Relaxed surfaces of Sr5Tl3 (I4/mcm)

Miller indices refer to the conventional cell with roughly a = 9.0 Å, c = 15.8 Å. A slab's termination, or an adsorbate's site, needn't be the most stable one. Unless it was free, the lattice is the bulk crystal's, which may come from another functional.

A (001) slab with Sr14Tl2 beyond the crystal's formula (Sr84Tl44), relaxed in r2SCAN+rVV10:
128
Lattice="8.82 0 0 0.2657 35.2374 0 0 0 34.5972" pbc="T T F"
Sr 1.722 23.498 8.046
Sr 6.124 24.682 8.036
Tl 4.485 22.267 9.806
Tl 8.905 25.944 9.764
Sr 6.253 27.77 11.049
Sr 1.728 28.947 10.973
Sr 6 1.45 11.079
Sr 1.604 2.855 11.078
Sr 7.414 5.914 11.112
Sr 3.01 7.329 11.141
Sr 6.07 19.324 11.097
Sr 1.797 20.511 11.14
Sr 7.608 32.213 11.056
Sr 3.214 33.621 11.081
Sr 6.06 10.363 11.184
Sr 1.666 11.726 11.201
Sr 7.479 14.771 11.227
Sr 3.075 16.137 11.223
Sr 3.091 24.926 11.248
Sr 7.489 23.329 11.267
Tl 1.41 31.769 13.119
Tl 3.365 1.053 13.164
Tl 7.793 3.253 13.168
Tl 1.215 5.496 13.196
Tl 5.643 7.683 13.25
Tl 7.995 29.626 13.217
Tl 5.852 34.027 13.162
Tl 3.436 9.927 13.285
Tl 7.858 12.116 13.302
Tl 1.281 14.345 13.337
Tl 5.7 16.578 13.299
Tl 3.483 18.712 13.383
Tl 3.606 27.457 13.373
Sr 4.509 4.364 13.503
Tl 7.966 20.873 13.495
Tl 1.303 23.029 13.52
Tl 5.73 25.275 13.469
Sr 0.221 26.303 13.526
Sr 4.685 30.694 13.474
Sr 0.328 35.144 13.467
Sr 0.126 8.804 13.572
Sr 4.571 13.237 13.629
Sr 0.176 17.657 13.638
Sr 4.593 22.012 13.608
Sr 5.959 1.413 15.505
Sr 1.529 2.875 15.474
Sr 7.636 32.217 15.513
Sr 3.247 33.677 15.478
Sr 7.448 5.833 15.565
Sr 3.044 7.303 15.587
Sr 6.01 10.266 15.631
Sr 1.611 11.717 15.644
Sr 1.736 29.256 15.592
Sr 7.495 14.701 15.669
Sr 3.093 16.141 15.72
Sr 6.049 19.09 15.749
Sr 6.186 27.894 15.669
Sr 1.735 20.472 15.832
Sr 7.514 23.454 15.833
Sr 3.12 24.932 15.809
Tl 4.491 4.347 17.204
Tl 4.684 30.803 17.23
Tl 0.317 35.157 17.166
Tl 0.097 8.752 17.272
Tl 4.542 13.19 17.324
Tl 0.148 17.596 17.392
Tl 4.588 22.024 17.431
Tl 0.221 26.378 17.366
Sr 2.905 1.471 18.765
Sr 7.41 2.852 18.848
Sr 1.785 32.248 18.788
Sr 6.211 33.726 18.764
Sr 1.546 5.802 18.877
Sr 5.964 7.241 18.928
Sr 7.539 29.286 18.928
Sr 3.028 10.225 18.953
Sr 7.449 11.676 18.966
Sr 1.595 14.64 19.01
Sr 6.011 16.11 19.032
Sr 3.168 27.924 19.004
Sr 3.111 19.068 19.123
Sr 7.5 20.53 19.091
Sr 1.658 23.504 19.119
Sr 6.089 24.964 19.084
Sr 4.463 4.286 20.959
Sr 0.068 8.706 20.968
Sr 4.513 13.138 21.024
Sr 0.312 35.168 20.989
Tl 5.493 1.069 21.102
Sr 8.95 17.578 21.093
Sr 4.577 22.037 21.129
Sr 0.22 26.486 21.123
Sr 4.684 30.878 21.071
Tl 7.995 31.905 21.128
Tl 3.602 34.151 21.077
Tl 1.156 3.23 21.214
Tl 1.299 29.723 21.223
Tl 7.759 5.365 21.298
Tl 3.358 7.597 21.26
Tl 5.601 9.827 21.295
Tl 1.203 12.015 21.311
Tl 7.816 14.259 21.346
Tl 3.424 16.447 21.4
Tl 5.666 18.69 21.429
Tl 1.274 20.89 21.433
Tl 7.873 23.154 21.435
Tl 5.73 27.554 21.379
Tl 3.495 25.412 21.477
Sr 1.814 32.255 23.349
Sr 6.236 33.851 23.33
Sr 1.564 5.805 23.374
Sr 5.98 7.171 23.37
Sr 2.974 10.216 23.395
Sr 7.399 11.58 23.413
Sr 2.842 1.432 23.457
Sr 7.389 2.619 23.5
Sr 1.629 14.614 23.455
Sr 6.045 16.029 23.484
Sr 3.035 19.087 23.518
Sr 7.459 20.493 23.517
Sr 1.691 23.559 23.515
Sr 6.117 24.967 23.54
Sr 7.472 29.41 23.548
Sr 3.176 28.233 23.624
Tl 4.82 31.236 24.833
Tl 0.419 34.912 24.791
Sr 7.601 32.498 26.561
Sr 3.183 33.681 26.551

A (001) slab with Sr8Tl2 beyond the crystal's formula (Sr38Tl20), relaxed in r2SCAN+rVV10:
58
Lattice="8.82 0 0 0.1328 17.6187 0 0 0 27.9176" pbc="T T F"
Sr 3.043 1.468 7.846
Sr 6.068 7.262 7.835
Sr 7.483 11.677 7.808
Sr 7.427 2.839 7.877
Sr 1.649 5.855 7.857
Sr 3.008 10.243 7.869
Sr 6.08 15.99 7.876
Tl 5.648 1.011 9.928
Tl 1.263 3.191 9.92
Tl 7.829 5.483 9.941
Tl 3.448 7.631 9.946
Tl 5.658 9.915 9.924
Tl 1.184 12.069 10.02
Tl 7.848 14.173 10.035
Tl 3.497 16.453 10.041
Sr 0.129 8.768 10.246
Sr 4.461 13.185 10.205
Sr 0.253 17.419 10.176
Sr 4.544 4.342 10.261
Sr 7.504 2.844 12.211
Sr 3.003 1.428 12.313
Sr 1.589 5.823 12.273
Sr 6.012 7.284 12.296
Sr 3.091 10.216 12.287
Sr 6.106 16.092 12.307
Sr 7.394 11.626 12.399
Sr 1.621 14.587 12.371
Tl 4.514 4.312 13.954
Tl 0.102 8.765 13.963
Tl 4.546 13.165 13.957
Tl 0.203 17.531 13.96
Sr 6.042 1.452 15.518
Sr 3.127 16.11 15.546
Sr 1.525 2.861 15.63
Sr 7.424 5.793 15.62
Sr 3.027 7.254 15.642
Sr 1.614 11.649 15.603
Sr 7.463 14.605 15.611
Sr 5.932 10.233 15.705
Sr 4.487 4.31 17.67
Sr 0.073 8.735 17.655
Sr 4.496 13.277 17.741
Sr 0.288 17.511 17.713
Tl 3.432 1.008 17.896
Tl 1.252 14.243 17.875
Tl 5.721 16.523 17.882
Tl 7.779 3.162 17.993
Tl 1.168 5.446 17.97
Tl 5.607 7.594 17.975
Tl 3.354 9.886 17.996
Tl 7.789 12.066 17.988
Sr 1.609 2.834 20.047
Sr 6.01 10.238 20.039
Sr 7.488 14.706 20.04
Sr 5.953 1.4 20.109
Sr 7.368 5.816 20.081
Sr 2.967 7.223 20.059
Sr 1.574 11.609 20.07

A (001) slab with Sr11Tl beyond the crystal's formula (Sr36Tl16), relaxed in r2SCAN+rVV10:
52
Lattice="8.82 0 0 0.1328 17.6187 0 0 0 26.6744" pbc="T T F"
Sr 2.867 1.569 7.73
Sr 7.261 2.8 7.75
Sr 6.061 7.202 7.734
Sr 2.933 10.378 7.73
Sr 7.327 11.61 7.75
Sr 6.127 16.012 7.734
Sr 1.662 5.97 7.751
Sr 1.729 14.779 7.751
Tl 4.458 4.379 9.317
Tl 0.091 8.788 9.3
Tl 4.524 13.188 9.317
Tl 0.158 17.597 9.3
Sr 1.529 2.898 11.046
Sr 7.399 5.86 11.046
Sr 1.595 11.707 11.046
Sr 7.465 14.669 11.046
Sr 5.918 1.441 11.051
Sr 3.012 7.313 11.052
Sr 5.984 10.251 11.051
Sr 3.079 16.122 11.052
Tl 3.337 1.068 13.34
Tl 7.767 3.281 13.335
Sr 4.465 4.377 13.337
Tl 1.162 5.474 13.339
Tl 5.593 7.687 13.335
Sr 0.088 8.782 13.337
Tl 3.403 9.877 13.34
Tl 7.834 12.09 13.335
Sr 4.531 13.187 13.337
Tl 1.228 14.283 13.339
Tl 5.659 16.496 13.335
Sr 0.154 17.591 13.337
Sr 5.917 1.442 15.622
Sr 1.53 2.895 15.628
Sr 7.4 5.857 15.628
Sr 3.011 7.313 15.624
Sr 5.983 10.251 15.622
Sr 1.597 11.704 15.628
Sr 7.467 14.666 15.628
Sr 3.078 16.123 15.624
Tl 4.471 4.375 17.357
Tl 0.084 8.776 17.374
Tl 4.538 13.185 17.357
Tl 0.151 17.586 17.374
Sr 2.868 1.552 18.94
Sr 7.267 2.785 18.923
Sr 1.669 5.954 18.925
Sr 6.062 7.185 18.944
Sr 2.935 10.361 18.94
Sr 7.333 11.594 18.923
Sr 1.735 14.763 18.925
Sr 6.129 15.995 18.944

A (001) slab with Sr18 beyond the crystal's formula (Sr88Tl42), relaxed in r2SCAN+rVV10:
130
Lattice="8.82 0 0 0.2657 35.2374 0 0 0 34.5972" pbc="T T F"
Sr 7.705 28.78 7.72
Sr 1.541 23.75 7.792
Sr 6.176 24.914 7.911
Sr 3.121 27.632 7.88
Tl 0.24 26.32 9.431
Sr 7.551 32.128 11.01
Sr 3.161 33.569 11.045
Sr 5.965 1.43 11.058
Sr 1.586 2.849 11.066
Sr 7.394 5.907 11.123
Sr 1.716 20.555 11.128
Sr 3.002 7.314 11.165
Sr 6.062 10.339 11.206
Sr 1.673 11.694 11.207
Sr 7.483 14.724 11.211
Sr 3.094 16.118 11.196
Sr 6.154 19.199 11.163
Sr 3.117 24.938 11.213
Sr 6.171 27.75 11.189
Sr 1.611 29.138 11.208
Sr 7.673 23.541 11.263
Tl 3.339 1.028 13.137
Tl 7.774 3.228 13.149
Tl 5.823 34.012 13.139
Tl 1.2 5.466 13.21
Tl 5.636 7.662 13.275
Tl 3.433 9.907 13.313
Tl 7.87 12.1 13.32
Tl 1.293 14.33 13.32
Tl 5.717 16.537 13.3
Tl 3.505 18.742 13.283
Tl 1.338 31.864 13.254
Tl 7.955 20.879 13.367
Tl 7.92 29.68 13.407
Sr 4.491 4.345 13.505
Tl 1.369 23.048 13.46
Tl 5.734 25.254 13.453
Tl 3.543 27.467 13.453
Sr 0.296 35.143 13.462
Sr 0.123 8.784 13.599
Sr 4.58 13.22 13.634
Sr 0.203 17.632 13.611
Sr 4.648 30.742 13.572
Sr 4.638 21.999 13.654
Sr 0.232 26.361 13.655
Sr 5.94 1.41 15.517
Sr 1.525 2.847 15.509
Sr 3.227 33.75 15.536
Sr 7.433 5.797 15.575
Sr 3.032 7.271 15.615
Sr 6.006 10.252 15.644
Sr 1.616 11.714 15.649
Sr 7.587 32.309 15.622
Sr 7.513 14.697 15.672
Sr 3.121 16.169 15.682
Sr 6.094 19.088 15.706
Sr 1.72 20.469 15.745
Sr 7.566 23.412 15.72
Sr 6.132 27.843 15.703
Sr 1.711 29.321 15.666
Sr 3.144 24.867 15.759
Tl 4.463 4.33 17.22
Tl 0.284 35.231 17.201
Tl 0.093 8.738 17.282
Tl 4.546 13.205 17.316
Tl 0.231 26.354 17.34
Tl 4.674 30.825 17.258
Tl 0.176 17.612 17.378
Tl 4.621 21.948 17.398
Sr 1.762 32.313 18.839
Sr 2.919 1.472 18.852
Sr 7.366 2.854 18.892
Sr 1.518 5.773 18.916
Sr 5.946 7.245 18.926
Sr 3.024 10.229 18.949
Sr 3.194 27.859 18.932
Sr 7.592 29.336 18.895
Sr 6.159 33.767 18.878
Sr 7.453 11.691 18.954
Sr 1.607 14.671 18.982
Sr 6.026 16.145 19.023
Sr 6.137 24.871 18.976
Sr 3.114 19.096 19.089
Sr 7.52 20.532 19.081
Sr 1.678 23.429 19.061
Sr 4.673 30.819 20.944
Sr 0.268 35.18 20.945
Sr 4.437 4.31 20.987
Sr 8.88 8.722 20.964
Sr 4.517 13.159 20.998
Sr 0.257 26.437 21.026
Sr 0.149 17.597 21.093
Sr 4.609 22.037 21.135
Tl 1.361 29.712 21.145
Tl 7.991 31.925 21.145
Tl 3.536 34.131 21.138
Tl 5.504 1.063 21.231
Tl 5.804 27.499 21.192
Tl 1.135 3.2 21.315
Tl 7.742 5.405 21.298
Tl 3.346 7.612 21.278
Tl 5.59 9.843 21.277
Tl 1.206 12.036 21.285
Tl 7.824 14.28 21.323
Tl 3.567 25.315 21.344
Tl 3.439 16.476 21.387
Tl 5.685 18.715 21.45
Tl 1.3 20.915 21.462
Tl 7.902 23.167 21.458
Sr 6.052 33.639 23.335
Sr 7.306 2.743 23.435
Sr 1.545 5.824 23.402
Sr 5.976 7.218 23.386
Sr 2.966 10.248 23.391
Sr 7.397 11.604 23.392
Sr 1.637 14.628 23.434
Sr 3.293 28.041 23.39
Sr 7.553 29.429 23.409
Sr 1.788 32.241 23.386
Sr 2.923 1.388 23.47
Sr 6.065 16.036 23.475
Sr 3.053 19.094 23.532
Sr 7.496 20.511 23.54
Sr 1.744 23.611 23.553
Sr 6.173 25.052 23.588
Tl 4.664 30.86 25.168
Sr 1.783 29.547 26.719
Sr 7.548 32.266 26.687
Sr 3.363 33.429 26.806
Sr 6.02 28.4 26.878
